Relaxed structures from a DFT study of interstitial O near the interface of HfO2/SiO2 on Si(001)

They can include metastable forms and reference structures, such as a clean host or a free molecule. Learned potentials proposed many of the starting structures, and made any amorphous part.

A periodic cell (H4Hf33O131Si122), relaxed in r2SCAN:
290
Lattice="10.8885 0 0 0 10.8885 0 1.0762 -0.3654 37.9438" pbc="T T T"
O 2.837 2.742 0.122
O 8.297 8.125 0.171
Si 9.445 9.276 0.238
Si 4.019 3.864 0.266
Si 1.578 1.741 0.397
Si 1.986 7.05 0.356
Si 4.081 9.391 0.371
Si 7.498 1.803 0.542
Si 7.184 6.978 0.468
Si 9.165 3.583 0.568
Si 0.223 8.152 1.508
Si 2.809 0.054 1.573
Si 5.659 2.785 1.619
Si 8.469 0.027 1.685
Si 3.014 5.47 1.696
Si 5.609 8.203 1.699
Si 0.081 2.773 1.822
Si 8.291 5.388 1.758
Si 4.251 1.382 2.931
Si 1.538 4.167 3.032
Si 9.764 6.798 2.952
Si 1.509 9.537 2.958
Si 7.008 9.58 3
Si 6.907 4.11 3.12
Si 4.324 6.816 3.093
Si 9.764 1.303 3.161
Si 5.603 0.031 4.335
Si 2.904 2.741 4.325
Si 2.887 8.196 4.345
Si 8.377 8.169 4.311
Si 8.324 2.712 4.401
Si 0.187 5.497 4.395
Si 5.624 5.473 4.492
Si 0.235 10.84 4.452
Si 1.583 1.38 5.738
Si 6.949 1.366 5.733
Si 4.222 4.084 5.747
Si 9.707 4.101 5.727
Si 1.536 6.852 5.734
Si 9.7 9.497 5.737
Si 4.258 9.552 5.715
Si 7.037 6.846 5.751
Si 2.924 0.027 7.109
Si 8.326 -0.009 7.053
Si 5.6 2.731 7.084
Si 11.076 2.735 7.075
Si 2.874 5.47 7.075
Si 8.364 5.459 7.11
Si 5.636 8.196 7.078
Si 11.054 8.163 7.107
Si 9.684 1.358 8.396
Si 1.532 4.116 8.442
Si 6.962 4.09 8.429
Si 4.261 6.812 8.413
Si 1.526 9.54 8.429
Si 4.279 1.387 8.48
Si 9.713 6.811 8.49
Si 6.989 9.553 8.453
Si 5.653 0.028 9.822
Si 11.024 -0.002 9.762
Si 8.31 2.699 9.757
Si 2.915 2.785 9.799
Si 5.594 5.442 9.785
Si 11.069 5.441 9.834
Si 2.911 8.184 9.759
Si 8.329 8.182 9.822
Si 1.517 1.383 11.04
Si 9.653 4.042 11.107
Si 1.579 6.828 11.139
Si 6.929 6.809 11.135
Si 4.273 9.54 11.12
Si 6.993 1.385 11.215
Si 4.277 4.114 11.226
Si 9.675 9.56 11.189
Si 2.907 0.079 12.373
Si 11.018 2.654 12.41
Si 8.273 5.401 12.432
Si 5.582 8.167 12.519
Si 11.107 8.2 12.463
Si 8.306 0.003 12.611
Si 5.637 2.734 12.606
Si 2.927 5.524 12.566
Si 1.473 4.072 13.681
Si 9.702 6.775 13.667
Si 1.612 9.605 13.741
Si 4.224 1.332 13.883
Si 9.747 1.325 13.925
Si 6.98 4.12 13.975
Si 4.22 6.918 14.024
Si 6.881 9.534 13.95
Si 2.585 2.558 15.035
Si 10.854 5.244 14.998
Si 8.162 7.878 15.013
Si 0.528 0.194 15.186
Si 8.69 2.992 15.167
Si 3.243 8.776 15.199
Si 5.048 10.414 15.175
Si 5.866 5.792 15.27
O 1.535 1.426 15.576
O 9.776 4.146 15.631
O 7.085 6.825 15.634
H 0.708 5.93 16.077
O 9.311 8.184 16.182
O 3.042 3.378 16.366
O 8.167 2.234 16.517
H 5.408 -0.065 16.562
O 11.236 10.307 16.623
O 5.227 5.441 16.725
O 2.486 8.664 16.683
O 8.725 8.323 17.543
Si 1.32 9.4 17.569
Si 2.616 3.439 17.929
Si 7.896 2.736 18.032
O 6.49 3.54 17.971
O 1.095 4.035 18.081
Si 5.364 4.686 18.139
O 10.088 5.984 18.063
O 11.296 8.299 18.333
Si 9.874 7.542 18.443
O 2.724 1.955 18.54
O 9.256 3.522 18.488
O 3.852 4.277 18.596
Si 10.533 4.537 18.674
O 2.048 10.309 18.695
O 7.558 1.499 18.994
O 5.985 5.605 19.324
Si 2.139 0.818 19.512
O 0.636 1.333 19.893
O 9.139 7.665 19.89
O 6.784 10.06 20.033
Si 7.629 0.55 20.29
O 10.745 4.748 20.256
O 9.226 0.273 20.5
Si 6.421 5.207 20.838
O 3.02 0.645 20.851
Si 10.493 1.065 21.084
O 7.872 4.564 21.121
Hf 6.052 8.799 21.344
O 5.304 4.181 21.453
Si 9.244 8.001 21.454
O 6.429 6.666 21.563
O 7.141 1.224 21.668
O 3.26 5.782 21.689
O 10.333 9.047 21.808
O 10.089 2.434 21.938
Hf 9.754 4.474 21.876
O 4.197 8.235 21.9
O 2.867 3.167 22.168
Si 3.903 4.388 22.204
O 1.583 7.757 22.164
O 7.863 8.553 22.198
O 11.22 0.345 22.344
O 9.41 6.59 22.285
Si 3.039 7.216 22.392
O 5.461 10.268 22.6
Hf 3.173 1.072 22.774
O 11.32 4.817 23.185
Hf 0.776 9.286 23.211
O 2.678 9.991 23.3
Hf 7.581 6.62 23.422
Hf 6.619 0.853 23.55
O 4.925 1.946 23.592
O 1.66 1.847 23.8
O 3.863 4.607 23.866
O 6.478 4.983 23.86
Hf 10.491 1.569 23.981
O 8.454 1.974 24.041
O 8.878 4.845 24.021
O 3.361 7.226 24.068
O 5.89 7.601 24.108
Hf 1.881 3.855 24.222
Hf 4.483 9.21 24.167
Hf 10.443 6.059 24.749
O 11.497 7.853 24.701
O 8.743 7.462 24.849
O 10.687 10.63 24.753
O 6.261 10.15 24.915
Hf 5.049 5.911 25.026
O 3.758 0.334 25.117
Hf 7.527 3.595 25.054
O 11.029 3.078 25.293
O 1.393 5.499 25.495
O 6.601 1.671 25.562
Hf 4.558 2.193 25.742
O 2.75 3.035 25.946
O 5.605 4.005 25.977
Hf 2.178 7.327 26.047
O 3.74 8.777 26.065
O 6.721 6.267 26.352
O 3.77 6.021 26.539
O 8.636 9.778 26.549
O 9.821 6.005 26.636
Hf 6.857 -0.237 26.779
Hf 8.317 7.59 26.829
Hf 10.551 10.434 26.817
O 1.486 0.782 26.879
O 8.016 3.757 26.944
O 1.305 9.13 26.902
Hf 3.05 10.48 26.945
O 9.947 1.46 27.06
Hf 0.962 2.72 27.19
O 4.714 0.914 27.392
O 6.517 8.827 27.578
Hf 6.527 4.916 27.924
O 1.969 6.913 28.104
O 9.991 7.949 28.057
O 7.288 1.137 28.216
O 10.41 3.914 28.228
Hf 8.899 2.497 28.407
O 2.252 3.8 28.353
O 4.914 3.689 28.502
Hf 3.401 5.473 28.528
O 8.044 6.17 28.576
Hf 9.977 5.853 28.772
O 5.241 6.401 28.87
O 2.79 9.723 28.904
O 10.637 10.341 28.892
Hf 0.851 8.514 29.004
Hf 5.611 1.886 29.221
O 0.934 1.868 29.367
O 7.311 3.465 29.427
Hf 5.772 8.339 29.405
O 5.428 10.493 29.685
O 3.74 1.512 29.918
O 11.09 6.931 30.136
Hf 2.365 2.97 30.223
O 9.292 1.884 30.302
O 2.915 5.117 30.408
O 7.389 8.2 30.377
Hf 3.628 10.373 30.55
Hf 10.908 0.49 30.608
O 9.54 4.67 30.749
O 4.417 8.477 30.912
O 0.915 9.363 30.909
O 5.854 2.503 31.255
Hf 7.933 3.244 31.415
O 1.949 0.858 31.618
O 1.053 3.688 31.669
Si 7.711 8.398 31.947
Si 10.576 4.505 31.968
O 3.497 3.375 32.091
O 7.065 4.931 32.071
O 9.17 7.832 32.214
Hf 11.162 7.863 32.15
O 9.881 0.09 32.294
O 2.392 7.212 32.271
O 7.462 9.946 32.315
Si 4.83 2.595 32.522
Hf 2.511 5.184 32.474
O 7.803 1.701 32.64
O 11.232 5.811 32.642
O 3.208 9.835 32.718
O 6.496 7.587 32.762
Si 8.405 0.24 32.928
O 4.261 1.11 32.893
Si 2.744 0.472 33.007
O 4.716 5.94 32.952
Hf 4.052 7.95 32.971
O 9.743 3.592 33.063
Si 6.366 5.934 33.09
O 5.44 3.317 33.851
O 11.192 8.727 33.932
O 1.912 0.775 34.319
O 2.426 5.194 34.434
O 7.176 5.827 34.501
O 8.247 0.057 34.55
Si 9.964 3.437 34.724
O 3.405 7.613 34.827
O 11.491 2.884 35.056
O 9.245 7.465 35.231
O 3.471 2.541 35.321
O 8.769 2.509 35.253
O 9.625 4.912 35.277
Si 1.939 1.962 35.434
Si 5.098 2.798 35.373
Si 2.425 6.451 35.445
Si 10.74 8.141 35.356
O 6.178 1.567 35.524
Si 8.473 6.059 35.462
Si 7.791 1.238 35.552
O 11.808 6.985 35.733
O 5.423 3.814 36.608
O 10.785 9.234 36.589
O 1.838 1.275 36.897
O 2.844 5.873 36.907
O 8.137 0.773 37.05
O 7.843 5.996 36.957
H 5.801 9.594 37.1
H 10.733 3.638 37.185
O 4.072 7.889 37.85

A periodic cell (H4Hf33O131Si122), relaxed in r2SCAN:
290
Lattice="10.8885 0 0 0 10.8885 0 1.0762 -0.3654 37.9438" pbc="T T T"
O 2.91 2.726 0.116
O 8.379 8.105 0.172
Si 9.512 9.273 0.236
Si 4.082 3.861 0.259
Si 1.644 1.735 0.402
Si 2.061 7.055 0.355
Si 4.168 9.383 0.379
Si 7.565 1.801 0.542
Si 7.253 6.973 0.478
Si 9.243 3.58 0.572
Si 0.306 8.161 1.508
Si 2.894 0.05 1.576
Si 5.736 2.793 1.622
Si 8.551 0.027 1.682
Si 3.091 5.47 1.692
Si 5.697 8.204 1.719
Si 0.162 2.776 1.832
Si 8.373 5.386 1.763
Si 4.345 1.376 2.937
Si 1.63 4.164 3.04
Si 9.856 6.797 2.953
Si 1.602 9.532 2.966
Si 7.114 9.575 3.009
Si 6.995 4.106 3.128
Si 4.411 6.804 3.097
Si 9.852 1.296 3.163
Si 5.719 0.03 4.339
Si 3.004 2.741 4.335
Si 8.486 8.167 4.328
Si 8.42 2.708 4.407
Si 0.285 5.502 4.399
Si 2.985 8.19 4.353
Si 5.718 5.471 4.502
Si 0.333 10.841 4.457
Si 1.69 1.373 5.745
Si 9.812 4.097 5.726
Si 1.639 6.845 5.748
Si 4.386 9.537 5.708
Si 7.062 1.36 5.751
Si 4.327 4.078 5.766
Si 7.143 6.838 5.76
Si 9.819 9.495 5.757
Si 3.07 0.024 7.088
Si 8.453 -0.006 7.077
Si 0.299 2.741 7.078
Si 5.712 2.723 7.102
Si 8.47 5.446 7.116
Si 2.98 5.466 7.096
Si 0.297 8.171 7.135
Si 5.753 8.186 7.098
Si 9.823 1.367 8.421
Si 7.08 4.071 8.449
Si 4.379 6.792 8.44
Si 1.728 9.534 8.426
Si 4.389 1.38 8.498
Si 1.643 4.104 8.464
Si 9.816 6.809 8.483
Si 7.103 9.559 8.467
Si 0.381 0.037 9.719
Si 5.767 0.031 9.849
Si 8.423 2.683 9.796
Si 3.036 2.775 9.834
Si 0.285 5.449 9.826
Si 5.695 5.397 9.81
Si 3.091 8.191 9.819
Si 8.445 8.183 9.822
Si 9.939 9.568 11.043
Si 1.704 1.375 11.139
Si 9.767 4.059 11.111
Si 1.715 6.804 11.122
Si 7.007 6.796 11.124
Si 4.479 9.533 11.224
Si 7.103 1.354 11.268
Si 4.404 4.046 11.299
Si 11.131 2.693 12.419
Si 8.369 5.43 12.416
Si 0.352 8.178 12.42
Si 8.587 -0.046 12.46
Si 3.114 0.055 12.508
Si 3.017 5.499 12.564
Si 5.796 8.158 12.662
Si 5.749 2.665 12.759
Si 9.585 7.022 13.609
Si 7.91 8.917 13.646
Si 1.499 4.155 13.725
Si 1.665 9.62 13.751
Si 9.778 1.408 13.874
Si 7.027 4.258 14.004
Si 4.194 6.951 14.038
Si 4.419 1.184 14.165
Si 10.774 5.423 14.996
Si 0.506 0.248 15.099
Si 2.621 2.553 15.093
Si 8.69 3.078 15.152
O 7.961 9.437 15.213
Si 5.796 5.895 15.328
Si 3.088 8.689 15.363
O 1.555 1.412 15.582
O 9.79 4.23 15.611
O 6.8 7.128 15.749
Si 4.965 10.101 15.926
H 0.616 6.077 16.105
Si 7.097 8.631 16.327
O 2.922 3.443 16.421
O 8.127 2.315 16.487
O 11.035 10.333 16.48
O 5.146 5.405 16.742
O 2.114 8.503 16.724
H 4.569 -0.087 17.184
O 8.155 8.314 17.541
Si 0.994 9.407 17.518
Si 7.797 2.757 18.01
Si 2.439 3.518 17.963
O 6.343 3.482 17.994
O 9.762 6.091 18.016
O 0.936 4.192 18.074
Si 5.242 4.656 18.161
O 10.771 8.476 18.241
Si 9.389 7.644 18.375
O 2.472 2.017 18.544
O 9.113 3.599 18.489
O 3.719 4.297 18.64
Si 10.342 4.679 18.639
O 1.773 10.327 18.61
O 7.52 1.471 18.933
O 5.9 5.591 19.318
Si 1.906 0.822 19.459
O 11.296 1.321 19.862
O 8.825 7.703 19.902
O 6.624 10.087 20.016
O 10.58 4.898 20.217
Si 7.467 0.58 20.274
O 9.035 0.261 20.594
O 2.805 0.629 20.789
Si 6.333 5.216 20.84
Si 10.32 1.072 21.099
O 7.775 4.562 21.124
Hf 5.954 8.806 21.346
O 5.212 4.192 21.449
Si 9.101 8.028 21.446
O 6.93 1.299 21.611
O 6.345 6.68 21.559
O 3.167 5.79 21.675
O 10.257 9.022 21.732
O 9.983 2.469 21.93
Hf 9.658 4.511 21.858
O 4.103 8.24 21.893
O 2.772 3.173 22.128
Si 3.806 4.395 22.187
O 1.493 7.761 22.155
O 7.753 8.602 22.241
O 11.066 0.347 22.344
O 9.285 6.617 22.278
Si 2.947 7.22 22.387
O 5.339 10.286 22.582
Hf 3.055 1.075 22.703
O 11.231 4.835 23.168
Hf 0.666 9.286 23.181
O 2.564 10.009 23.278
Hf 7.482 6.639 23.437
Hf 6.505 0.871 23.514
O 4.796 1.939 23.574
O 1.564 1.847 23.761
O 3.765 4.608 23.849
O 6.386 4.988 23.849
Hf 10.391 1.573 23.986
O 8.353 1.967 24.01
O 8.789 4.857 24.015
O 3.266 7.23 24.061
O 5.787 7.609 24.112
Hf 1.784 3.856 24.203
Hf 4.377 9.229 24.166
Hf 10.356 6.067 24.742
O 11.408 7.862 24.686
O 10.607 10.633 24.752
O 8.663 7.473 24.851
O 6.178 10.158 24.886
Hf 7.433 3.598 25.038
Hf 4.955 5.908 25.018
O 3.676 0.307 25.124
O 10.949 3.08 25.283
O 6.501 1.679 25.527
O 1.307 5.501 25.48
Hf 4.461 2.184 25.719
O 2.657 3.035 25.926
O 5.512 4.001 25.967
Hf 2.091 7.327 26.037
O 3.656 8.767 26.064
O 6.647 6.261 26.338
O 3.682 6.019 26.531
O 8.561 9.784 26.541
O 9.749 6.011 26.634
Hf 6.777 -0.237 26.75
Hf 8.243 7.593 26.83
Hf 10.477 10.433 26.813
O 1.417 0.783 26.881
O 7.937 3.752 26.924
O 1.228 9.128 26.899
O 9.881 1.462 27.046
Hf 2.976 10.473 26.951
Hf 0.897 2.722 27.186
O 4.639 0.92 27.382
O 6.447 8.829 27.562
Hf 6.458 4.917 27.916
O 1.889 6.911 28.096
O 9.914 7.953 28.06
O 7.218 1.142 28.183
O 10.34 3.915 28.216
O 2.191 3.805 28.345
Hf 8.83 2.497 28.392
O 4.851 3.694 28.51
Hf 3.333 5.484 28.524
O 7.974 6.169 28.572
Hf 9.911 5.855 28.769
O 5.177 6.408 28.856
O 2.726 9.713 28.906
O 10.575 10.345 28.891
Hf 11.671 8.515 29.001
Hf 5.553 1.886 29.209
O 0.887 1.875 29.368
O 7.258 3.47 29.418
Hf 5.73 8.341 29.402
O 5.373 10.488 29.67
O 3.689 1.505 29.915
O 11.029 6.93 30.132
Hf 2.325 2.973 30.216
O 9.233 1.877 30.285
O 2.864 5.118 30.407
O 7.35 8.209 30.376
Hf 3.576 10.366 30.546
Hf 10.863 0.494 30.603
O 9.505 4.659 30.753
O 4.378 8.473 30.906
O 11.755 9.361 30.904
O 5.82 2.492 31.244
Hf 7.891 3.239 31.408
O 1.909 0.85 31.622
O 1.024 3.679 31.671
Si 7.68 8.406 31.946
Si 10.545 4.496 31.97
O 3.475 3.378 32.085
O 7.043 4.928 32.081
Hf 11.132 7.857 32.148
O 9.14 7.844 32.215
O 9.848 0.101 32.293
O 2.366 7.204 32.27
O 7.43 9.954 32.317
Si 4.802 2.588 32.518
Hf 2.481 5.178 32.479
O 7.771 1.707 32.648
O 11.204 5.805 32.638
O 3.175 9.829 32.711
O 6.472 7.59 32.764
Si 8.374 0.247 32.932
O 4.228 1.105 32.885
Si 2.713 0.466 33.007
O 4.701 5.939 32.963
Hf 4.029 7.945 32.967
O 9.731 3.581 33.072
Si 6.351 5.937 33.102
O 5.431 3.3 33.843
O 11.189 8.716 33.93
O 1.905 0.771 34.333
O 2.413 5.195 34.439
O 7.175 5.837 34.509
O 8.236 0.057 34.554
Si 9.966 3.432 34.731
O 3.391 7.621 34.825
O 11.494 2.878 35.068
O 9.25 7.468 35.237
O 3.476 2.544 35.324
O 8.773 2.505 35.266
O 9.627 4.91 35.279
Si 1.946 1.959 35.447
Si 5.105 2.795 35.373
Si 10.747 8.138 35.36
O 6.184 1.563 35.536
Si 8.479 6.061 35.468
Si 2.425 6.453 35.451
Si 7.797 1.235 35.567
O 11.807 6.978 35.746
O 5.452 3.82 36.595
O 10.817 9.24 36.583
O 1.876 1.273 36.914
O 2.877 5.888 36.907
O 7.871 5.999 36.973
O 8.163 0.77 37.06
H 5.895 9.584 37.111
H 10.811 3.646 37.192
O 4.169 7.875 37.848

A periodic cell (H4Hf33O131Si122), relaxed in HSE06:
290
Lattice="10.8885 0 0 0 10.8885 0 1.0762 -0.3654 37.9438" pbc="T T T"
O 2.826 2.75 0.157
O 8.287 8.141 0.206
Si 4.009 3.868 0.285
Si 9.438 9.285 0.255
Si 1.571 1.747 0.422
Si 1.979 7.072 0.371
Si 4.069 9.414 0.409
Si 7.176 6.995 0.49
Si 7.485 1.82 0.573
Si 9.148 3.598 0.609
Si 0.214 8.167 1.533
Si 2.799 0.074 1.613
Si 5.646 2.802 1.65
Si 8.46 0.04 1.702
Si 3.004 5.486 1.708
Si 5.601 8.219 1.724
Si 0.072 2.786 1.843
Si 8.278 5.409 1.792
Si 4.238 1.405 2.966
Si 9.752 6.822 2.983
Si 1.494 9.556 2.986
Si 6.999 9.603 3.022
Si 6.891 4.132 3.147
Si 1.528 4.188 3.05
Si 4.311 6.832 3.112
Si 9.751 1.32 3.18
Si 8.366 8.199 4.339
Si 5.594 0.054 4.36
Si 8.314 2.734 4.418
Si 2.891 2.769 4.353
Si 0.181 5.517 4.418
Si 2.877 8.216 4.365
Si 0.221 -0.026 4.476
Si 5.61 5.498 4.517
Si 9.695 4.124 5.747
Si 4.245 9.576 5.735
Si 1.566 1.407 5.76
Si 6.939 1.394 5.753
Si 4.208 4.114 5.776
Si 1.53 6.875 5.757
Si 7.019 6.88 5.773
Si 9.691 9.527 5.768
Si 8.315 0.027 7.08
Si 2.908 0.053 7.125
Si 5.593 2.763 7.104
Si 11.062 2.762 7.101
Si 2.868 5.503 7.108
Si 8.356 5.497 7.12
Si 5.617 8.226 7.106
Si 11.05 8.188 7.13
Si 9.666 1.397 8.431
Si 6.951 4.142 8.438
Si 4.264 1.418 8.486
Si 1.516 4.15 8.463
Si 4.247 6.848 8.458
Si 9.705 6.84 8.509
Si 1.52 9.566 8.455
Si 6.981 9.581 8.472
Si 11.001 0.011 9.779
Si 5.64 0.064 9.824
Si 2.907 2.821 9.805
Si 8.306 2.781 9.774
Si 5.603 5.487 9.819
Si 2.891 8.216 9.813
Si 8.321 8.208 9.839
Si 11.058 5.477 9.862
Si 1.498 1.412 11.021
Si 4.29 9.57 11.145
Si 6.961 1.465 11.181
Si 9.64 4.115 11.162
Si 4.26 4.164 11.232
Si 6.951 6.841 11.184
Si 1.532 6.868 11.197
Si 9.648 9.58 11.22
Si 2.887 0.107 12.342
Si 11.013 2.678 12.402
Si 8.295 5.481 12.546
Si 8.27 0.096 12.551
Si 5.617 2.787 12.603
Si 2.922 5.567 12.586
Si 5.62 8.209 12.563
Si 11.041 8.214 12.556
Si 1.49 4.068 13.67
Si 1.618 9.628 13.716
Si 4.17 1.385 13.834
Si 9.741 1.336 13.894
Si 9.712 6.8 13.905
Si 6.824 9.729 13.933
Si 6.976 4.134 13.997
Si 4.243 6.95 14.032
Si 2.551 2.542 15.032
Si 10.906 5.175 15.037
O 7.875 9.182 15.081
Si 4.973 10.513 15.139
Si 0.51 0.185 15.156
Si 8.691 2.974 15.16
Si 3.249 8.809 15.172
Si 5.852 5.783 15.298
O 1.491 1.423 15.576
O 9.793 4.102 15.638
Si 8.362 7.727 15.585
O 7.051 6.794 15.734
H 0.792 5.798 16.132
O 3.059 3.3 16.376
H 5.357 0.043 16.516
O 8.175 2.191 16.497
O 11.202 10.241 16.565
O 5.158 5.388 16.717
O 2.497 8.673 16.652
O 8.986 7.913 17.066
Si 1.304 9.364 17.528
Si 2.645 3.334 17.937
O 6.534 3.547 17.924
Si 7.902 2.689 18.01
O 1.126 3.907 18.1
Si 5.359 4.634 18.121
O 10.177 5.847 18.088
Si 9.905 7.419 18.291
O 11.299 8.229 18.254
O 9.281 3.417 18.496
O 2.746 1.855 18.551
O 3.877 4.168 18.606
Si 10.576 4.403 18.698
O 1.988 10.255 18.689
O 7.496 1.47 18.966
O 5.959 5.561 19.308
Si 2.113 0.748 19.523
O 9.112 7.675 19.703
O 0.62 1.282 19.907
O 6.729 10.041 19.991
Si 7.586 0.52 20.258
O 10.774 4.614 20.274
O 9.185 0.248 20.445
Si 6.4 5.172 20.82
O 2.978 0.574 20.869
Si 10.444 1.019 21.068
O 7.845 4.523 21.099
Si 9.237 7.952 21.291
Hf 6.03 8.774 21.311
O 5.293 4.149 21.452
O 6.396 6.638 21.528
O 7.123 1.177 21.649
O 3.264 5.75 21.689
O 10.363 8.946 21.684
O 10.052 2.381 21.931
Hf 9.725 4.429 21.864
O 4.182 8.214 21.894
O 9.361 6.544 22.138
O 7.874 8.517 22.073
O 2.867 3.138 22.183
Si 3.901 4.359 22.21
O 1.582 7.706 22.164
O 11.114 0.273 22.342
Si 3.04 7.183 22.387
O 5.457 10.233 22.59
Hf 3.153 1.033 22.783
O 11.29 4.786 23.178
Hf 0.736 9.233 23.162
O 2.636 9.952 23.296
Hf 7.588 6.611 23.357
Hf 6.605 0.833 23.535
O 4.911 1.916 23.578
O 1.612 1.815 23.75
O 6.481 4.987 23.849
O 3.856 4.585 23.866
Hf 10.462 1.533 23.966
O 8.427 1.968 24.028
O 8.866 4.842 23.982
O 3.368 7.201 24.06
O 5.896 7.589 24.072
Hf 4.47 9.182 24.143
Hf 1.86 3.822 24.203
Hf 10.437 6.026 24.745
O 11.482 7.819 24.681
O 10.661 10.6 24.747
O 8.739 7.428 24.807
O 6.237 10.145 24.91
Hf 7.512 3.59 25.042
Hf 5.052 5.902 25.012
O 3.728 0.324 25.089
O 11.02 3.048 25.279
O 6.586 1.665 25.542
O 1.387 5.475 25.477
Hf 4.548 2.176 25.717
O 2.729 3 25.918
O 5.596 3.994 25.957
Hf 2.171 7.307 26.031
O 3.721 8.766 26.04
O 6.708 6.259 26.349
O 3.766 6.015 26.528
O 8.622 9.759 26.535
O 9.801 5.989 26.623
Hf 6.843 -0.25 26.77
Hf 8.312 7.571 26.802
Hf 10.54 10.419 26.806
O 1.468 0.763 26.874
O 7.995 3.746 26.935
O 1.294 9.113 26.889
Hf 3.032 10.463 26.926
O 9.937 1.445 27.062
Hf 0.948 2.7 27.181
O 4.7 0.899 27.366
O 6.512 8.822 27.578
Hf 6.52 4.912 27.919
O 9.988 7.928 28.034
O 1.956 6.894 28.084
O 7.268 1.133 28.201
O 10.395 3.904 28.219
O 2.247 3.779 28.34
Hf 8.882 2.489 28.399
O 4.914 3.685 28.496
Hf 3.392 5.458 28.513
O 8.037 6.167 28.562
Hf 9.969 5.848 28.76
O 5.227 6.396 28.865
O 2.784 9.71 28.889
O 10.63 10.32 28.883
Hf 0.844 8.503 28.989
Hf 5.599 1.876 29.218
O 0.925 1.859 29.372
O 7.304 3.456 29.426
Hf 5.769 8.336 29.404
O 5.408 10.488 29.669
O 3.732 1.507 29.915
O 11.075 6.93 30.124
Hf 2.355 2.966 30.221
O 9.274 1.865 30.288
O 2.894 5.103 30.393
O 7.381 8.219 30.385
Hf 3.611 10.368 30.54
Hf 10.895 0.478 30.598
O 9.545 4.645 30.766
O 4.417 8.485 30.912
O 0.91 9.354 30.895
O 5.855 2.489 31.259
Hf 7.93 3.237 31.414
O 1.943 0.846 31.617
O 1.062 3.682 31.68
Si 10.584 4.494 31.982
Si 7.717 8.403 31.951
O 3.508 3.383 32.075
O 7.07 4.918 32.096
Hf 11.164 7.859 32.148
O 9.174 7.837 32.202
O 9.881 0.089 32.292
O 2.401 7.211 32.269
O 7.471 9.944 32.341
Si 4.827 2.592 32.523
Hf 2.519 5.186 32.472
O 7.818 1.701 32.643
O 11.244 5.809 32.627
O 3.211 9.839 32.713
O 6.51 7.584 32.763
Si 8.414 0.243 32.941
O 4.247 1.115 32.894
Si 2.738 0.471 33.007
O 4.731 5.951 32.959
Hf 4.059 7.953 32.971
O 9.77 3.594 33.092
Si 6.378 5.936 33.103
O 5.424 3.306 33.86
O 11.18 8.715 33.935
O 1.912 0.78 34.322
O 2.435 5.216 34.432
O 7.183 5.839 34.517
O 8.259 0.07 34.564
Si 9.977 3.439 34.751
O 3.416 7.628 34.826
O 11.5 2.882 35.094
O 3.474 2.525 35.342
O 8.783 2.509 35.268
O 9.621 4.909 35.303
O 9.255 7.46 35.251
Si 5.098 2.789 35.385
Si 2.439 6.47 35.446
Si 10.745 8.142 35.367
O 6.189 1.571 35.526
Si 1.944 1.95 35.454
Si 8.476 6.061 35.484
Si 7.801 1.247 35.568
O 11.823 6.999 35.737
O 5.416 3.797 36.626
O 10.783 9.227 36.605
O 1.849 1.261 36.915
O 2.856 5.908 36.913
O 7.845 6.01 36.978
O 8.132 0.802 37.073
H 5.786 9.623 37.14
H 10.702 3.651 37.222
O 4.056 7.922 37.888
